Relaxed surfaces of Cd2GeO4 (Pnma)

Miller indices refer to the conventional cell with roughly a = 11.1 Å, b = 6.6 Å, c = 5.2 Å. A slab's termination, or an adsorbate's site, needn't be the most stable one. Unless it was free, the lattice is the bulk crystal's, which may come from another functional.

A (100) slab with H2O added as an adsorbate (16 Cd, 8 Ge, 2 H and 33 O atoms), relaxed in r2SCAN with the first 18 atoms held:
59
Lattice="5.22 6.5967 0 -5.22 6.5967 0 0 0 24.8807" pbc="T T F"
Cd -0.371 4.947 6.407
Cd -0.369 11.545 6.407
O -1.109 3.045 6.509
O -1.107 6.851 6.512
O 4.112 6.851 6.514
O -1.109 9.643 6.51
Ge -0.341 1.651 7.256
Ge -0.34 8.248 7.256
O -3.847 8.247 7.424
O 1.373 8.249 7.425
O 1.177 4.949 7.947
O 1.177 11.546 7.947
Cd -2.624 6.652 8.406
Cd 2.595 6.652 8.407
Cd -2.625 9.845 8.406
Cd 2.596 9.844 8.41
O -1.113 1.653 8.891
O -1.114 8.25 8.891
O -1.356 4.955 9.413
O 3.857 4.95 9.418
Ge 0.379 4.952 9.57
Ge 0.371 11.545 9.567
O 1.159 3.563 10.329
O -4.063 6.344 10.31
O 1.169 6.339 10.314
O 1.163 10.158 10.309
Cd 0.069 1.651 10.816
Cd 0.079 8.246 10.827
Cd -2.531 4.974 11.543
Cd 2.671 4.952 11.589
O -1.464 3.054 12.054
O -1.421 6.853 12.106
O 3.754 6.865 12.063
O -1.443 9.652 12.085
Ge -2.22 8.25 12.816
Ge 2.97 8.26 12.817
O 1.238 8.248 12.933
O 1.263 1.674 12.967
O -3.698 4.991 13.477
O 1.478 4.975 13.563
Cd -0.031 3.409 13.879
Cd -0.025 13.144 13.931
Cd 0.022 9.929 14.005
Cd 0.021 6.613 14.118
O 3.833 8.284 14.396
O -1.449 8.257 14.454
O -1.225 11.541 14.947
Ge -2.991 4.96 15.131
O -1.246 4.95 15.103
Ge 2.292 5.006 15.186
O 1.519 10.091 15.777
O -3.753 6.363 15.876
O 1.634 6.489 15.869
Cd -3.023 8.275 15.939
O 1.529 3.624 15.996
Cd 2.635 8.326 16.227
H -1.114 3.915 16.574
H -0.027 3.065 17.119
O -0.995 3.141 17.18

A (100) slab with H2O added as an adsorbate (16 Cd, 8 Ge, 2 H and 33 O atoms), relaxed in r2SCAN with the first 18 atoms held:
59
Lattice="5.22 6.5967 0 -5.22 6.5967 0 0 0 24.8807" pbc="T T F"
Cd -0.371 4.947 6.407
Cd -0.369 11.545 6.407
O -1.109 3.045 6.509
O -1.107 6.851 6.512
O 4.112 6.851 6.514
O -1.109 9.643 6.51
Ge -0.341 1.651 7.256
Ge -0.34 8.248 7.256
O -3.847 8.247 7.424
O 1.373 8.249 7.425
O 1.177 4.949 7.947
O 1.177 11.546 7.947
Cd -2.624 6.652 8.406
Cd 2.595 6.652 8.407
Cd -2.625 9.845 8.406
Cd 2.596 9.844 8.41
O -1.113 1.653 8.891
O -1.114 8.25 8.891
O 3.86 4.943 9.404
O -1.353 4.963 9.423
Ge 0.384 4.965 9.573
Ge 0.373 11.532 9.568
O 1.167 3.58 10.343
O -4.052 6.328 10.318
O 1.162 6.351 10.319
O 1.158 10.141 10.298
Cd 0.085 1.644 10.778
Cd 0.052 8.245 10.862
Cd -2.513 4.987 11.538
Cd 2.699 4.911 11.59
O -1.498 3.008 11.948
O 3.75 6.825 11.976
O -1.395 9.65 12.145
O -1.413 6.863 12.247
Ge 2.964 8.206 12.751
O 1.272 1.73 12.923
O 1.232 8.191 12.937
Ge -2.2 8.292 12.925
O -3.595 4.882 13.485
Cd -0.092 3.438 13.712
O 1.528 4.903 13.653
Cd -5.077 6.555 13.794
Cd 0.106 9.864 14.139
Cd 0.002 6.669 14.231
O 3.889 8.243 14.267
O -1.585 8.353 14.612
O -1.074 11.637 14.808
Ge -2.86 4.914 15.137
O -1.107 4.914 15.073
Ge 2.482 5.203 15.122
O -3.652 6.315 15.805
O 1.753 6.621 15.826
O 1.704 10.029 15.815
Cd -3.392 8.344 16.067
Cd 2.994 8.352 16.266
O 2.123 3.924 16.381
H -0.302 3.247 16.741
O -0.205 2.3 16.905
H 1.507 4.294 17.025

A (100) slab with H2O added as an adsorbate (16 Cd, 8 Ge, 2 H and 33 O atoms), relaxed in r2SCAN with the first 18 atoms held:
59
Lattice="5.22 6.5967 0 -5.22 6.5967 0 0 0 24.8807" pbc="T T F"
Cd -0.371 4.947 6.407
Cd -0.369 11.545 6.407
O -1.109 3.045 6.509
O -1.107 6.851 6.512
O 4.112 6.851 6.514
O -1.109 9.643 6.51
Ge -0.341 1.651 7.256
Ge -0.34 8.248 7.256
O -3.847 8.247 7.424
O 1.373 8.249 7.425
O 1.177 4.949 7.947
O 1.177 11.546 7.947
Cd -2.624 6.652 8.406
Cd 2.595 6.652 8.407
Cd -2.625 9.845 8.406
Cd 2.596 9.844 8.41
O -1.113 1.653 8.891
O -1.114 8.25 8.891
O -1.356 4.955 9.413
O 3.857 4.951 9.418
Ge 0.379 4.952 9.57
Ge 0.371 11.545 9.567
O 1.159 3.563 10.328
O -4.063 6.344 10.309
O 1.169 6.339 10.312
O 1.163 10.158 10.309
Cd 0.067 1.651 10.817
Cd 0.08 8.245 10.827
Cd -2.531 4.973 11.544
Cd 2.672 4.953 11.59
O -1.464 3.054 12.056
O -1.421 6.851 12.105
O 3.753 6.868 12.062
O -1.444 9.65 12.083
Ge -2.219 8.248 12.816
Ge 2.968 8.26 12.819
O 1.236 8.249 12.932
O 1.264 1.674 12.969
O -3.695 4.994 13.477
O 1.474 4.978 13.559
Cd -0.03 3.409 13.878
Cd -0.024 13.146 13.935
Cd 0.02 9.932 14.001
Cd 0.017 6.611 14.123
O 3.83 8.285 14.399
O -1.448 8.255 14.453
O -1.228 11.543 14.938
O -1.248 4.939 15.114
Ge -2.995 4.96 15.135
Ge 2.289 5.006 15.182
O 1.504 10.094 15.775
O -3.751 6.366 15.878
O 1.63 6.49 15.865
Cd -3.027 8.281 15.936
O 1.523 3.628 15.988
Cd 2.621 8.331 16.228
H -1.088 3.915 16.539
H -0.07 3.049 17.224
O -1.033 3.162 17.186

A (100) slab with NH3 added as an adsorbate (16 Cd, 8 Ge, 3 H, 1 N and 32 O atoms), relaxed in r2SCAN with the first 18 atoms held:
60
Lattice="5.22 6.5967 0 -5.22 6.5967 0 0 0 24.8807" pbc="T T F"
Cd -0.371 4.947 6.407
Cd -0.369 11.545 6.407
O -1.109 3.045 6.509
O -1.107 6.851 6.512
O 4.112 6.851 6.514
O -1.109 9.643 6.51
Ge -0.341 1.651 7.256
Ge -0.34 8.248 7.256
O -3.847 8.247 7.424
O 1.373 8.249 7.425
O 1.177 4.949 7.947
O 1.177 11.546 7.947
Cd -2.624 6.652 8.406
Cd 2.595 6.652 8.407
Cd -2.625 9.845 8.406
Cd 2.596 9.844 8.41
O -1.113 1.653 8.891
O -1.114 8.25 8.891
O 3.861 4.948 9.41
O -1.355 4.966 9.428
Ge 0.383 4.965 9.574
Ge 0.376 11.53 9.566
O 1.162 3.578 10.343
O -4.051 6.326 10.315
O 1.163 6.357 10.311
O 1.156 10.139 10.295
Cd 0.077 1.631 10.785
Cd 0.057 8.249 10.875
Cd -2.526 4.99 11.546
Cd 2.721 4.931 11.559
O -1.504 3.008 11.942
O 3.773 6.83 12.046
O -1.396 9.658 12.172
O -1.419 6.875 12.256
Ge 2.98 8.223 12.799
O 1.259 1.703 12.919
O 1.245 8.225 12.942
Ge -2.217 8.3 12.935
O -3.624 4.863 13.483
O 1.537 4.989 13.542
Cd -0.037 3.473 13.61
Cd -5.108 6.527 13.874
Cd -0.013 6.705 14.208
Cd 0.08 9.866 14.175
O -1.28 1.699 14.301
O -1.625 8.363 14.634
O -1.079 4.897 15.024
O -1.132 11.599 14.956
Ge -2.831 4.87 15.111
Ge 2.402 5.229 15.078
O 1.731 6.689 15.742
O -3.625 6.256 15.802
O 1.737 9.989 15.802
Cd -3.415 8.311 16.094
O 1.69 3.93 16.17
Cd 3.07 8.379 16.321
H 0.792 4.22 16.401
N -0.173 1.633 17.295
H -0.099 0.666 17.61
H -0.142 2.187 18.147

A (100) slab with NH3 added as an adsorbate (16 Cd, 8 Ge, 3 H, 1 N and 32 O atoms), relaxed in r2SCAN with the first 18 atoms held:
60
Lattice="5.22 6.5967 0 -5.22 6.5967 0 0 0 24.8807" pbc="T T F"
Cd -0.371 4.947 6.407
Cd -0.369 11.545 6.407
O -1.109 3.045 6.509
O -1.107 6.851 6.512
O 4.112 6.851 6.514
O -1.109 9.643 6.51
Ge -0.341 1.651 7.256
Ge -0.34 8.248 7.256
O -3.847 8.247 7.424
O 1.373 8.249 7.425
O 1.177 4.949 7.947
O 1.177 11.546 7.947
Cd -2.624 6.652 8.406
Cd 2.595 6.652 8.407
Cd -2.625 9.845 8.406
Cd 2.596 9.844 8.41
O -1.113 1.653 8.891
O -1.114 8.25 8.891
O -1.358 4.955 9.416
O 3.858 4.95 9.415
Ge 0.377 4.952 9.57
Ge 0.372 11.545 9.567
O 1.156 3.561 10.327
O -4.063 6.344 10.311
O 1.169 6.339 10.312
O 1.165 10.159 10.309
Cd 0.067 1.647 10.817
Cd 0.082 8.25 10.826
Cd 2.68 4.949 11.577
Cd -2.539 4.971 11.557
O -1.472 3.042 12.047
O -1.429 6.86 12.086
O 3.761 6.857 12.067
O -1.433 9.656 12.084
Ge 2.972 8.248 12.82
Ge -2.217 8.257 12.809
O 1.241 8.248 12.938
O 1.267 1.666 12.983
O -3.713 4.98 13.493
O 1.501 4.967 13.543
Cd -0.034 3.411 13.853
Cd -0.032 13.117 13.945
Cd 0.024 9.923 14.048
Cd 0.019 6.607 14.079
O -1.45 8.262 14.448
O 3.841 8.267 14.398
O -1.219 4.954 15.005
O -1.239 11.53 15.002
Ge -2.948 4.942 15.13
Ge 2.267 4.992 15.183
O 1.553 10.084 15.798
O -3.707 6.33 15.918
O 1.594 6.469 15.864
Cd -3.076 8.276 15.879
O 1.469 3.62 15.985
Cd 2.632 8.277 16.223
H -0.325 3.211 16.937
N -1.032 2.76 17.534
H -1.533 3.516 17.989
H -0.537 2.246 18.253

A (100) slab (16 Cd, 8 Ge and 32 O atoms), relaxed in r2SCAN with the first 18 atoms held:
56
Lattice="5.22 6.5967 0 -5.22 6.5967 0 0 0 24.8807" pbc="T T F"
Cd -0.371 4.947 6.407
Cd -0.369 11.545 6.407
O -1.109 3.045 6.509
O -1.107 6.851 6.512
O 4.112 6.851 6.514
O -1.109 9.643 6.51
Ge -0.341 1.651 7.256
Ge -0.34 8.248 7.256
O -3.847 8.247 7.424
O 1.373 8.249 7.425
O 1.177 4.949 7.947
O 1.177 11.546 7.947
Cd -2.624 6.652 8.406
Cd 2.595 6.652 8.407
Cd -2.625 9.845 8.406
Cd 2.596 9.844 8.41
O -1.113 1.653 8.891
O -1.114 8.25 8.891
O -1.359 4.951 9.418
O 3.861 4.951 9.418
Ge 0.376 4.951 9.569
Ge 0.376 11.547 9.569
O 1.163 3.56 10.315
O -4.057 6.342 10.312
O 1.161 6.342 10.313
O 1.162 10.157 10.315
Cd 0.075 1.653 10.822
Cd 0.074 8.25 10.823
Cd -2.538 4.952 11.567
Cd 2.682 4.952 11.566
O -1.448 3.045 12.075
O -1.447 6.859 12.075
O 3.773 6.858 12.075
O -1.447 9.643 12.078
Ge 2.987 8.25 12.818
Ge -2.234 8.25 12.819
O 1.251 1.654 12.969
O 1.252 8.25 12.974
O -3.724 4.954 13.5
O 1.496 4.952 13.499
Cd -0.014 3.356 13.979
Cd -0.016 6.547 13.981
Cd -0.016 9.953 13.982
Cd -0.016 13.143 13.981
O -1.434 8.249 14.442
O 3.792 8.249 14.44
O -1.237 4.949 14.965
O -1.238 11.548 14.969
Ge -2.951 4.95 15.135
Ge 2.268 4.951 15.135
O 1.502 3.553 15.878
O -3.72 6.344 15.883
O 1.5 6.346 15.879
O 1.502 10.148 15.875
Cd -2.981 8.246 15.982
Cd 2.244 8.247 15.978
